Relaxed structures from a DFT study of the aqueous equilibrium [Pb(NH3)(H2O)5]²⁺ ⇌ [Pb(NH3)(OH)(H2O)2]⁺ + 2 H2O + H⁺

They can include metastable forms and fragments. Learned potentials proposed many of the starting structures.

A dissolved species (11 H, 1 N, 4 O and 1 Pb atoms, charge +2, singlet), relaxed in B3LYP-D4 in a continuum of water:
17
pbc="F F F"
Pb -0.102 -1.028 0.501
N 0.354 1.097 -0.662
H 0.49 1.862 0.005
H -0.423 1.358 -1.274
H 1.197 1.043 -1.241
O -2.521 -0.405 -0.23
O 2.299 -0.277 1.32
O 0.085 -1.652 -2.06
O -0.932 0.618 2.327
H 0.049 -2.613 -2.194
H -1.492 1.32 1.956
H 2.927 -0.127 0.594
H -2.751 0.509 0.002
H 0.924 -1.377 -2.465
H 2.715 -0.963 1.868
H -0.193 1.087 2.748
H -2.625 -0.45 -1.195

A dissolved species (13 H, 1 N, 5 O and 1 Pb atoms, charge +2, singlet), relaxed in B3LYP-D4 in a continuum of water:
20
pbc="F F F"
Pb -0.015 -0.114 -1.027
N -0.31 0.274 1.383
H -0.92 -0.437 1.795
H -0.736 1.187 1.561
H 0.581 0.247 1.886
O 2.465 0.797 -0.25
O -2.431 0.903 -1.077
O 1.122 -2.309 0.113
O -1.714 -2.037 -0.322
O 0.329 2.546 -0.974
H -1.055 -2.71 -0.077
H 1.591 -2.135 0.945
H -2.429 1.859 -0.904
H 3.173 0.493 -0.841
H -0.21 3.01 -0.314
H -3 0.526 -0.386
H -2.194 -2.415 -1.077
H 1.226 2.515 -0.594
H 1.793 -2.696 -0.472
H 2.734 0.496 0.633

A dissolved species (9 H, 1 N, 3 O and 1 Pb atoms, charge +2, singlet), relaxed in B3LYP-D4 in a continuum of water:
14
pbc="F F F"
Pb 0.041 -0.175 -1.45
N -0.344 -1.548 0.552
H 0.394 -2.246 0.68
H -0.371 -0.969 1.397
H -1.236 -2.047 0.493
O 2.455 -0.506 -0.583
O 0.362 1.746 0.097
O -2.372 0.476 -0.784
H -0.445 1.953 0.599
H -2.687 1.241 -1.293
H 3.071 0.122 -0.994
H -2.467 0.738 0.147
H 2.553 -0.361 0.373
H 1.046 1.576 0.767

A dissolved species (7 H, 1 N, 2 O and 1 Pb atoms, charge +2, singlet), relaxed in B3LYP-D4 in a continuum of water:
11
pbc="F F F"
Pb -0.357 -0.514 -1.517
N -1.194 1.178 0.06
H -0.653 1.19 0.93
H -2.172 0.999 0.308
H -1.147 2.116 -0.347
O 1.871 0.064 -0.618
O -0.48 -1.927 0.505
H 1.842 0.554 0.222
H 2.381 0.626 -1.226
H -0.005 -2.768 0.389
H -0.086 -1.515 1.293

A dissolved species (13 H, 1 N, 5 O and 1 Pb atoms, charge +2, singlet), relaxed in B3LYP-D4 in a continuum of water:
20
pbc="F F F"
Pb -0.521 -0.772 0.569
N 0.675 1.053 -0.575
H 1.31 0.694 -1.292
H 1.231 1.609 0.08
H 0.017 1.688 -1.036
O 1.334 -2.21 -0.768
O -0.732 1.127 2.406
O -2.599 0.777 -0.061
O -1.05 -1.21 -2.066
O 1.728 -0.599 2.015
H -2.481 1.694 0.236
H -0.906 2.013 2.049
H 2.211 -1.796 -0.803
H 2.496 -0.358 1.473
H -1.277 -0.401 -2.553
H -2.69 0.841 -1.026
H 0.96 -2.085 -1.658
H 1.96 -1.463 2.394
H 0.155 1.186 2.799
H -1.82 -1.79 -2.181

A dissolved species with 12 outer waters (37 H, 1 N, 17 O and 1 Pb atoms, charge +2, singlet), relaxed in B3LYP-D4 in a continuum of water:
56
pbc="F F F"
Pb 0.006 0.035 -1.037
N 0.563 0.831 1.226
H 0.684 0.061 1.887
H -0.187 1.43 1.581
H 1.424 1.382 1.226
O 2.7 0.203 -1.335
O -2.131 1.599 -0.835
O 1.069 -2.449 -0.547
O -1.588 -1.282 0.599
O 0.756 2.635 -1.348
H -2.003 -2.06 0.141
H 1.525 -2.407 0.329
H -1.851 2.463 -0.459
H 3.091 0.95 -1.851
H 0.188 3.207 -0.774
H -2.759 1.225 -0.176
H -2.348 -0.699 0.841
H 1.662 2.742 -1.02
H 1.792 -2.497 -1.217
H 3.128 0.194 -0.443
O 2.178 -2.206 1.956
H 2.624 -2.979 2.335
H 1.3 -2.139 2.418
O -1.036 3.917 0.217
H -0.936 3.83 1.198
H -1.366 4.813 0.053
O 3.762 -0.096 1.165
H 3.192 -0.812 1.535
H 3.658 0.651 1.773
O -0.335 -2.031 2.905
H -0.833 -1.763 2.09
H -0.537 -1.351 3.565
O 3.702 2.097 -3.045
H 4.07 2.91 -2.666
H 2.868 2.379 -3.494
O -0.771 3.587 2.912
H -1.346 2.881 3.248
H 0.124 3.316 3.172
O -3.722 0.362 1.058
H -3.905 0.766 1.919
H -4.555 -0.096 0.78
O -5.901 -0.989 0.144
H -6.118 -1.761 0.691
H -6.724 -0.476 0.111
O 1.191 2.668 -4.042
H 0.881 2.76 -3.11
H 1.047 3.536 -4.449
O 3.019 -2.221 -2.476
H 3.043 -1.293 -2.127
H 3.888 -2.596 -2.27
O -0.347 -4.77 -0.679
H -0.105 -5.217 -1.504
H 0.217 -3.955 -0.647
O -2.697 -3.408 -0.68
H -3.345 -3.872 -0.13
H -1.907 -4.006 -0.714

A dissolved species with 12 outer waters (33 H, 1 N, 15 O and 1 Pb atoms, charge +2, singlet), relaxed in B3LYP-D4 in a continuum of water:
50
pbc="F F F"
Pb 0.271 -0.818 -1.48
N -0.105 -1.655 0.812
H 0.668 -2.251 1.115
H -0.189 -0.889 1.485
H -0.965 -2.205 0.868
O 2.677 -1.396 -0.622
O 0.796 1.274 -0.047
O -2.145 -0.127 -0.917
H -0.054 1.561 0.37
H -2.575 0.403 -1.636
H 3.248 -0.922 -1.281
H -2.017 0.534 -0.184
H 2.783 -0.898 0.225
H 1.392 0.966 0.678
O -0.214 -3.427 -1.811
H -0.952 -3.718 -1.252
H 0.602 -3.801 -1.388
O -3.346 3.515 -0.544
H -4.237 3.685 -0.196
H -2.99 4.393 -0.753
O 2.836 2.406 -1.473
H 1.987 2.149 -1.041
H 2.662 3.223 -1.964
O 4.053 0.118 -2.413
H 3.794 -0.078 -3.326
H 3.62 0.978 -2.2
O 4.581 2.089 0.65
H 4.022 2.348 -0.12
H 4.693 2.9 1.17
O -3.367 1.615 -2.619
H -3.375 2.356 -1.972
H -2.83 1.933 -3.36
O -2.671 0.812 3.235
H -2.083 0.917 3.998
H -2.762 -0.167 3.11
O -1.685 1.799 0.913
H -2.046 1.508 1.79
H -2.282 2.49 0.553
O 2.195 -4.093 -0.737
H 2.189 -4.474 0.153
H 2.471 -3.152 -0.617
O 2.771 0.28 1.548
H 2.803 0.07 2.493
H 3.493 0.939 1.374
O -3.428 -2.282 0.158
H -2.984 -1.522 -0.295
H -3.023 -3.077 -0.222
O -2.986 -1.881 2.832
H -2.177 -2.359 3.069
H -3.118 -2.068 1.868

A dissolved species with 12 outer waters (39 H, 1 N, 18 O and 1 Pb atoms, charge +2, singlet), relaxed in B3LYP-D4 in a continuum of water:
59
pbc="F F F"
Pb 0.305 -0.427 -1.219
N 0.015 0.216 1.13
H -0.798 -0.229 1.558
H -0.078 1.228 1.244
H 0.838 -0.075 1.66
O 2.705 0.422 -0.46
O -2.213 0.513 -1.382
O 1.417 -2.535 0.095
O -1.537 -2.461 -0.888
O 0.487 2.204 -1.772
H -1.023 -3.269 -1.125
H 0.933 -2.682 0.944
H -2.215 1.479 -1.568
H 3.244 0.456 -1.291
H -0.375 2.674 -1.709
H -2.681 0.439 -0.515
H -2.174 -2.3 -1.623
H 1.064 2.61 -1.075
H 2.323 -2.288 0.382
H 3.152 -0.216 0.143
O 1.792 1.658 -4.093
H 1.281 1.95 -3.297
H 1.967 2.466 -4.597
O 2.117 3.004 0.255
H 2.415 2.067 0.192
H 1.462 3.041 0.988
O 2.197 -1.301 3.551
H 1.384 -1.775 3.257
H 1.903 -0.409 3.793
O 0.129 -2.805 2.516
H 0.068 -3.697 2.889
H -0.8 -2.532 2.313
O -2.433 2.98 1.284
H -3.091 3.524 1.743
H -2.781 2.056 1.316
O 3.67 -1.449 1.277
H 3.234 -1.363 2.165
H 4.584 -1.727 1.436
O 3.958 0.528 -2.873
H 3.234 0.974 -3.382
H 4.712 1.135 -2.916
O -2.341 -2.037 1.627
H -3.018 -2.673 1.903
H -2.118 -2.27 0.683
O -3.423 0.411 1.088
H -4.391 0.36 1.085
H -3.104 -0.474 1.395
O 0.148 3.335 2.186
H 0.218 2.942 3.068
H -0.794 3.212 1.919
O -3.156 -1.525 -2.906
H -4.115 -1.625 -2.82
H -2.94 -0.668 -2.461
O 0.286 -4.44 -1.478
H 0.878 -3.881 -0.919
H 0.229 -5.291 -1.018
O -2.01 3.262 -1.404
H -2.229 3.32 -0.441
H -2.51 3.959 -1.853

A dissolved species (8 H, 1 N, 3 O and 1 Pb atoms, charge +1, singlet), relaxed in B3LYP-D4 in a continuum of water:
13
pbc="F F F"
Pb 1.117 -0.045 0.515
N -0.885 -1.011 -0.576
H -1.494 -0.261 -0.916
H -0.644 -1.598 -1.379
H -1.436 -1.583 0.069
O 1.592 0.284 -2.09
O -0.44 -0.388 2.647
O -0.047 1.852 0.326
H 0.491 2.58 0.675
H 1.104 1.071 -2.385
H -1.344 -0.082 2.468
H -0.54 -1.324 2.888
H 2.525 0.505 -2.243

A dissolved species (6 H, 1 N, 2 O and 1 Pb atoms, charge +1, singlet), relaxed in B3LYP-D4 in a continuum of water:
10
pbc="F F F"
Pb 0.176 -1.31 -1.077
N 0.831 1.045 -0.605
H 1.811 1.213 -0.849
H 0.72 1.271 0.388
H 0.264 1.711 -1.138
O -1.907 -0.649 0.215
O 1.098 -1.908 0.847
H -2.469 -0.031 -0.282
H -1.694 -0.185 1.042
H 1.17 -1.157 1.459

A dissolved species (4 H, 1 N, 1 O and 1 Pb atoms, charge +1, singlet), relaxed in B3LYP-D4 in a continuum of water:
7
pbc="F F F"
Pb -1.761 -0.103 -0.541
N 0.718 -0.176 -0.716
H 1.13 0.724 -0.451
H 1.111 -0.887 -0.092
H 1.032 -0.391 -1.667
O -1.577 0.386 1.588
H -0.652 0.447 1.878

A dissolved species (8 H, 1 N, 3 O and 1 Pb atoms, charge +1, singlet), relaxed in B3LYP-D4 in a continuum of water:
13
pbc="F F F"
Pb 1.219 -0.721 0.04
N -0.373 1.112 -0.53
H -0.71 1.036 -1.494
H -1.193 1.09 0.082
H 0.06 2.033 -0.427
O 1.327 0.785 2.232
O 0.035 -1.781 -2.088
O -0.405 -1.795 1.124
H 0.106 -1.223 -2.88
H -1.211 -1.257 1.163
H 0.457 0.88 2.653
H 1.61 1.695 2.046
H -0.92 -1.852 -1.921

A dissolved species (8 H, 1 N, 3 O and 1 Pb atoms, charge +1, singlet), relaxed in B3LYP-D4 in a continuum of water:
13
pbc="F F F"
Pb -0.689 -0.041 -0.981
N -0.347 0.381 1.456
H 0.605 0.123 1.73
H -0.476 1.369 1.693
H -0.991 -0.16 2.039
O 1.522 -0.254 -1.207
O -0.481 -2.473 0.056
O 0.013 2.503 -0.988
H -0.33 -3.125 -0.648
H 0.981 2.566 -1.025
H 1.801 -1.091 -0.804
H -1.313 -2.751 0.472
H -0.295 2.952 -1.793

A dissolved species (8 H, 1 N, 3 O and 1 Pb atoms, charge +1, singlet), relaxed in B3LYP-D4 in a continuum of water:
13
pbc="F F F"
Pb -0.767 -0.319 -0.918
N -0.173 0.629 1.298
H 0.14 -0.105 1.938
H -0.971 1.098 1.735
H 0.582 1.317 1.224
O -0.215 2.245 -1.432
O -0.698 -2.47 0.648
O 1.393 -0.751 -1.268
H 0.723 2.425 -1.256
H -0.077 -3.118 0.276
H 1.94 -0.447 -0.528
H -0.324 2.426 -2.38
H -1.552 -2.93 0.664

A dissolved species (8 H, 1 N, 3 O and 1 Pb atoms, charge +1, singlet), relaxed in B3LYP-D4 in a continuum of water:
13
pbc="F F F"
Pb 0.794 0.273 0.96
N -0.854 -1.094 -0.332
H -0.428 -1.937 -0.728
H -1.228 -0.547 -1.112
H -1.648 -1.392 0.241
O -1.523 1.503 1.333
O 2.504 -1.043 -0.549
O 0.942 1.661 -0.782
H -2.04 1.076 2.036
H 0.084 2.096 -0.911
H 2.23 -1.016 -1.48
H 2.543 -1.988 -0.329
H -1.376 2.408 1.653

A dissolved species with 12 outer waters (32 H, 1 N, 15 O and 1 Pb atoms, charge +1, singlet), relaxed in B3LYP-D4 in a continuum of water:
49
pbc="F F F"
Pb 1.92 0.865 -0.427
N 0.401 -0.956 -1.111
H -0.556 -0.748 -0.821
H 0.388 -1.096 -2.123
H 0.67 -1.839 -0.673
O 1.887 1.145 -3.129
O 0.85 0.222 1.813
O 0.147 2.264 -0.638
H 0.154 2.914 0.097
H 1.412 2.018 -3.221
H -0.115 0.013 1.677
H 1.264 -0.633 2.095
H 2.77 1.277 -3.506
O 0.172 4.143 1.529
H -0.682 4.595 1.594
H 0.197 3.534 2.303
O -0.877 -2.87 1.887
H 0.031 -2.672 2.205
H -1.275 -1.985 1.725
O -2.251 1.13 -0.742
H -2.282 0.604 -1.573
H -1.352 1.575 -0.736
O 0.06 -0.457 -4.422
H 0.786 0.072 -4.011
H 0.452 -1.319 -4.627
O -1.798 -0.272 1.522
H -2.12 0.289 2.266
H -2.045 0.204 0.684
O 1.827 -2.238 2.402
H 2.379 -2.482 3.159
H 2.209 -2.7 1.611
O 0.273 2.24 3.525
H 0.849 2.331 4.299
H 0.627 1.477 3
O -2.379 1.442 3.618
H -1.45 1.758 3.721
H -2.592 1.005 4.457
O 2.579 -3.544 0.142
H 1.672 -3.848 -0.115
H 2.856 -2.944 -0.567
O -2.356 -0.405 -3.089
H -2.558 -1.318 -2.832
H -1.479 -0.459 -3.541
O 0.418 3.373 -2.979
H 0.232 3.017 -2.049
H -0.422 3.308 -3.457
O -0.03 -4.302 -0.284
H -0.436 -3.763 0.444
H -0.428 -3.965 -1.101

A dissolved species with 12 outer waters (30 H, 1 N, 14 O and 1 Pb atoms, charge +1, singlet), relaxed in B3LYP-D4 in a continuum of water:
46
pbc="F F F"
Pb 1.368 -1.57 -1.945
N 0.63 0.769 -2.13
H 1.418 1.422 -2.168
H 0.07 1.02 -1.312
H 0.035 0.881 -2.96
O -0.68 -1.73 -0.636
O 2.283 -1.023 0.058
H -1.451 -1.436 -1.19
H -0.606 -1.033 0.068
H 1.639 -0.449 0.506
O -4.998 -2.21 -1.677
H -5.068 -1.926 -0.731
H -4.796 -3.157 -1.643
O 2.07 -2.84 1.992
H 2.953 -3.092 2.302
H 2.227 -2.226 1.216
O -2.756 -0.645 -1.996
H -3.546 -1.24 -2
H -2.92 -0.025 -1.248
O -0.517 0.254 1.232
H -0.097 -0.098 2.057
H 0.009 1.067 1.019
O 4.23 0.652 0.47
H 5.112 0.258 0.396
H 3.563 -0.08 0.26
O 1.054 2.474 0.907
H 1.662 2.22 1.636
H 1.645 2.528 0.124
O -5.044 -1.146 0.856
H -4.764 -1.741 1.568
H -4.321 -0.477 0.78
O 2.87 1.374 2.747
H 3.386 1.863 3.405
H 3.506 1.122 2.033
O 2.973 2.468 -1.164
H 3.458 3.301 -1.26
H 3.57 1.875 -0.648
O -3.061 0.723 0.397
H -3.281 1.657 0.533
H -2.171 0.588 0.809
O 0.991 -0.64 3.354
H 1.376 -1.464 2.974
H 1.692 0.037 3.228
O -1.56 0.435 -4.221
H -2.083 1.184 -4.541
H -2.071 0.073 -3.458

A dissolved species with 12 outer waters (34 H, 1 N, 16 O and 1 Pb atoms, charge +1, singlet), relaxed in B3LYP-D4 in a continuum of water:
52
pbc="F F F"
Pb 0.875 -0.875 0.005
N -1.396 -1.08 -0.98
H -2.121 -0.875 -0.289
H -1.511 -0.425 -1.757
H -1.573 -2.021 -1.339
O 1.393 -0.444 -2.603
O -0.396 -1.43 2.201
O 0.353 1.338 0.061
H 0.613 1.727 0.92
H 1.402 0.546 -2.613
H -0.817 -0.625 2.613
H -1.13 -2.066 1.996
H 2.336 -0.725 -2.606
O 3.07 0.415 2.589
H 2.751 -0.491 2.811
H 3.364 0.386 1.651
O -4.378 -1.361 0.913
H -4.061 -0.432 1.048
H -4.663 -1.4 -0.012
O -3.439 1.163 1.367
H -4.134 1.793 1.608
H -3.001 1.541 0.55
O -2.415 -3.135 1.568
H -3.14 -2.52 1.282
H -2.179 -3.634 0.771
O 4.025 -1.192 -2.169
H 4.137 -2.127 -1.931
H 4.714 -1.016 -2.829
O -2.05 2.172 -0.651
H -1.141 1.868 -0.351
H -2.073 1.931 -1.6
O 0.989 2.124 2.733
H 1.297 2.978 3.068
H 1.782 1.521 2.738
O -0.716 -0.88 -4.309
H -1.244 -1.624 -3.983
H 0.083 -0.86 -3.73
O 3.984 0.656 -0.042
H 4.02 -0.022 -0.752
H 4.89 0.993 0.023
O -1.489 1.683 -3.397
H -0.594 1.98 -3.127
H -1.339 0.776 -3.744
O -1.414 0.821 3.255
H -2.104 1.057 2.593
H -0.636 1.394 3.074
O 1.04 2.22 -2.288
H 0.856 2.013 -1.316
H 1.725 2.904 -2.312
O 1.998 -2.022 3.37
H 2.363 -2.807 2.934
H 1.093 -1.911 2.986
